Relaxed crystal structures

SrNi4O8 (R-3m), relaxed in r2SCAN:
{"group": "R-3m", "cell": {"a": 5.663, "c": 17.859}, "sites": [["Sr", "3a", 0, 0, 0], ["Ni", "3b", 0, 0, 0.5], ["Ni", "9d", 0.5, 0, 0.5], ["O", "6c", 0, 0, 0.2201], ["O", "18h", 0.1574, 0.8426, 0.1117]]}

Sr5Mn5O13 (P4/m), relaxed in r2SCAN:
{"group": "P4/m", "cell": {"a": 8.597, "c": 3.796}, "sites": [["Sr", "1a", 0, 0, 0], ["Sr", "4j", 0.2167, 0.3853, 0], ["Mn", "1d", 0.5, 0.5, 0.5], ["Mn", "4k", 0.0985, 0.6946, 0.5], ["O", "1c", 0.5, 0.5, 0], ["O", "4j", 0.0879, 0.6696, 0], ["O", "4k", 0.0982, 0.2127, 0.5], ["O", "4k", 0.2904, 0.5747, 0.5]]}

Sr5Mn5O13 (P4/m), relaxed in r2SCAN+U:
{"group": "P4/m", "cell": {"a": 8.622, "c": 3.812}, "sites": [["Sr", "1a", 0, 0, 0], ["Sr", "4j", 0.2176, 0.3846, 0], ["Mn", "1d", 0.5, 0.5, 0.5], ["Mn", "4k", 0.0985, 0.6942, 0.5], ["O", "1c", 0.5, 0.5, 0], ["O", "4j", 0.0877, 0.6677, 0], ["O", "4k", 0.0981, 0.2136, 0.5], ["O", "4k", 0.2901, 0.5728, 0.5]]}
